Relaxed structures: LaHCl2

One point defect at a time was put into LaHCl2: La vacancy; Li interstitial. The perfect cell has 32 atoms. Its lattice was held, and the atoms relaxed.

LaHCl2 (P63/mmc), relaxed in r2SCAN+D3(BJ) (our DFT code):
{"group": "P6_3/mmc", "cell": {"a": 4.035, "c": 12.898}, "sites": [["Cl", "4f", "1/3", "2/3", 0.1123], ["H", "2d", "1/3", "2/3", 0.75], ["La", "2b", 0, 0, 0.25]]}

LaHCl2 (P63/mmc), relaxed in r2SCAN+D3(BJ)-ATM (our DFT code):
{"group": "P6_3/mmc", "cell": {"a": 4.038, "c": 12.974}, "sites": [["Cl", "4f", "1/3", "2/3", 0.613], ["H", "2c", "1/3", "2/3", 0.25], ["La", "2b", 0, 0, 0.25]]}

LaHCl2 (P63/mmc), relaxed in optB88-vdW (SIESTA):
{"group": "P6_3/mmc", "cell": {"a": 4.057, "c": 12.655}, "sites": [["Cl", "4f", "1/3", "2/3", 0.6078], ["H", "2c", "1/3", "2/3", 0.25], ["La", "2b", 0, 0, 0.25]]}

A neutral La vacancy in LaHCl2 (P63/mmc), 32-atom cell, spin-polarized, relaxed in r2SCAN+D3(BJ) (our DFT code):
31
Lattice="8.0695 0 0 -4.0348 6.9884 0 0 0 12.8981" pbc="T T T"
Cl 5.972 1.24 1.304
Cl 4.228 4.485 1.33
Cl -0.037 4.665 1.396
Cl 1.872 1.136 1.72
H 0.376 1.966 2.746
H 2.015 5.84 3.025
La 4.255 0.046 3.101
La 6.096 3.353 3.115
La 2.244 3.702 3.09
H 4.068 2.324 3.296
Cl 0.028 4.642 4.83
Cl 4.309 4.806 4.789
H 1.108 0.143 4.933
Cl 6.117 1.188 4.891
Cl 2.062 0.989 5.224
Cl 4.024 2.287 7.848
Cl 2.011 5.764 7.849
Cl -0.035 2.274 7.866
Cl -2.043 5.736 7.874
H 1.995 1.102 9.608
H 6.033 1.105 9.646
La 1.996 3.435 9.633
H -0.022 4.597 9.637
La -0.018 6.927 9.624
La 6.031 3.433 9.669
H 4.017 4.599 9.656
La 4.015 6.927 9.654
Cl 3.985 2.248 11.397
Cl 0.001 2.271 11.42
Cl -2.021 5.788 11.414
Cl 1.989 5.76 11.41

A neutral La vacancy in LaHCl2 (P63/mmc), 32-atom cell, spin-polarized, relaxed in rVV10 (our DFT code):
31
Lattice="8.1356 0 0 -4.0678 7.0457 0 0 0 12.6892" pbc="T T T"
Cl 6.026 1.258 1.253
Cl 4.269 4.54 1.276
Cl -0.06 4.724 1.338
Cl 1.895 1.176 1.613
H 0.389 2.015 2.666
La 2.251 3.747 3.03
H 2.025 5.904 2.978
La 4.275 0.058 3.061
La 6.151 3.382 3.081
H 4.086 2.359 3.281
Cl 4.35 4.899 4.749
Cl 0.028 4.681 4.802
Cl 6.163 1.198 4.864
H -2.941 7.03 4.851
Cl 2.027 0.926 5.13
Cl -0.033 2.299 7.694
Cl 4.059 2.31 7.668
Cl -2.05 5.769 7.711
Cl 2.035 5.81 7.673
H 2.016 1.111 9.443
H 6.087 1.115 9.49
La 2.017 3.464 9.476
La 6.085 3.46 9.523
H -0.017 4.636 9.488
H 4.055 4.637 9.506
La -0.013 6.984 9.465
La 4.053 6.985 9.498
Cl 0.01 2.289 11.285
Cl 4.013 2.262 11.258
Cl -2.03 5.846 11.278
Cl 2.012 5.809 11.274

A neutral La vacancy in LaHCl2 (P63/mmc), 32-atom cell, spin-polarized, relaxed in r2SCAN+D3(BJ)-ATM (our DFT code):
31
Lattice="8.0752 0 0 -4.0376 6.9933 0 0 0 12.9742" pbc="T T T"
Cl 5.979 1.213 1.314
Cl 4.225 4.474 1.347
Cl -0.041 4.642 1.407
Cl 1.85 1.072 1.765
H 0.361 1.937 2.77
H 2.019 5.806 3.046
La 4.268 0.011 3.114
La 6.086 3.336 3.125
La 2.242 3.662 3.101
H 4.076 2.282 3.271
Cl 0.014 4.623 4.843
Cl 4.271 4.67 4.844
H 0.993 0.491 4.943
Cl 6.148 1.158 4.898
Cl 2.074 1.131 5.27
Cl -0.027 2.277 7.923
Cl 4.043 2.284 7.91
Cl -2.032 5.753 7.925
Cl 2.02 5.772 7.908
H 2.008 1.106 9.669
H 6.049 1.109 9.708
La 2.009 3.44 9.689
La 6.047 3.439 9.724
H -0.011 4.603 9.693
H 4.031 4.605 9.709
La -0.007 6.934 9.687
La 4.028 6.935 9.711
Cl 0.011 2.277 11.477
Cl 3.999 2.256 11.457
Cl -2.014 5.791 11.474
Cl 2.003 5.762 11.468

A neutral La vacancy in LaHCl2 (P63/mmc), 32-atom cell, spin-polarized, relaxed in optB88-vdW (SIESTA):
31
Lattice="8.1142 0 0 -4.0571 7.0271 0 0 0 12.6554" pbc="T T T"
Cl 6.007 1.251 1.247
Cl 4.274 4.57 1.3
Cl -0.061 4.707 1.326
Cl 1.891 1.21 1.558
H 0.378 2.029 2.677
La 2.242 3.742 3.026
H 1.999 5.889 2.973
La 4.245 0.06 3.053
La 6.146 3.36 3.085
H 4.08 2.365 3.283
Cl 0.031 4.671 4.806
Cl 4.355 4.92 4.767
H -2.94 6.834 4.815
Cl 6.136 1.178 4.862
Cl 1.983 0.862 5.074
Cl 4.047 2.315 7.632
Cl 2.035 5.799 7.64
Cl -0.028 2.301 7.663
Cl -2.038 5.757 7.687
H 2.014 1.116 9.418
La -0.01 6.974 9.436
H 6.075 1.12 9.462
La 2.015 3.462 9.45
La 6.072 3.458 9.499
H -0.013 4.631 9.464
H 4.048 4.632 9.483
La 4.047 6.974 9.47
Cl 4.003 2.263 11.242
Cl 0.012 2.291 11.263
Cl -2.018 5.842 11.258
Cl 2.009 5.802 11.254

A neutral Li interstitial in LaHCl2 (P63/mmc), 32-atom cell, relaxed in r2SCAN+D3(BJ) (our DFT code):
{"group": "P-3m1", "cell": {"a": 8.07, "c": 12.898}, "sites": [["Cl", "2d", "1/3", "2/3", 0.1094], ["Cl", "2d", "1/3", "2/3", 0.387], ["Cl", "6i", 0.1539, 0.3079, 0.8874], ["Cl", "6i", 0.1747, 0.3493, 0.608], ["H", "2d", "1/3", "2/3", 0.7627], ["H", "6i", 0.1668, 0.3337, 0.2565], ["La", "2c", 0, 0, 0.2707], ["La", "6i", 0.0017, 0.5009, 0.2495], ["Li", "1a", 0, 0, 0]]}

A neutral Li interstitial in LaHCl2 (P63/mmc), 32-atom cell, relaxed in rVV10 (our DFT code):
{"group": "P-3m1", "cell": {"a": 8.136, "c": 12.689}, "sites": [["Cl", "2d", "1/3", "2/3", 0.1061], ["Cl", "2d", "1/3", "2/3", 0.391], ["Cl", "6i", 0.1544, 0.3088, 0.8895], ["Cl", "6i", 0.1748, 0.3497, 0.6032], ["H", "2d", "1/3", "2/3", 0.7621], ["H", "6i", 0.1667, 0.3335, 0.2577], ["La", "2c", 0, 0, 0.2734], ["La", "6i", 0.0015, 0.5008, 0.2503], ["Li", "1a", 0, 0, 0]]}

A neutral Li interstitial in LaHCl2 (P63/mmc), 32-atom cell, relaxed in r2SCAN+D3(BJ)-ATM (our DFT code):
{"group": "P-3m1", "cell": {"a": 8.075, "c": 12.974}, "sites": [["Cl", "2d", "1/3", "2/3", 0.1102], ["Cl", "2d", "1/3", "2/3", 0.3863], ["Cl", "6i", 0.1539, 0.3079, 0.887], ["Cl", "6i", 0.1745, 0.3491, 0.609], ["H", "2d", "1/3", "2/3", 0.7627], ["H", "6i", 0.1668, 0.3337, 0.2563], ["La", "2c", 0, 0, 0.2702], ["La", "6i", 0.0017, 0.5009, 0.2494], ["Li", "1a", 0, 0, 0]]}

A neutral Li interstitial in LaHCl2 (P63/mmc), 32-atom cell, relaxed in optB88-vdW (SIESTA):
{"group": "P-3m1", "cell": {"a": 8.114, "c": 12.655}, "sites": [["Cl", "2d", "1/3", "2/3", 0.1051], ["Cl", "2d", "1/3", "2/3", 0.3921], ["Cl", "6i", 0.1546, 0.3091, 0.8895], ["Cl", "6i", 0.1751, 0.3503, 0.6021], ["H", "2d", "1/3", "2/3", 0.7616], ["H", "6i", 0.1667, 0.3334, 0.2581], ["La", "2c", 0, 0, 0.2738], ["La", "6i", 0.0021, 0.5011, 0.2505], ["Li", "1a", 0, 0, 0]]}
